Relaxed crystal structures

YbRu2Si2 (I4/mmm), relaxed in PBEsol:
{"group": "I4/mmm", "cell": {"a": 4.129, "c": 9.53}, "sites": [["Yb", "2a", 0, 0, 0], ["Ru", "4d", 0, 0.5, 0.25], ["Si", "4e", 0, 0, 0.3686]]}

LaRu2Si2 (P4/nmm), relaxed in r2SCAN:
{"group": "P4/nmm", "origin": 2, "cell": {"a": 4.25, "c": 9.751}, "sites": [["La", "2c", 0.25, 0.25, 0.7558], ["Ru", "2a", 0.75, 0.25, 0], ["Si", "2c", 0.25, 0.25, 0.1145], ["Si", "2b", 0.75, 0.25, 0.5], ["Ru", "2c", 0.25, 0.25, 0.3761]]}
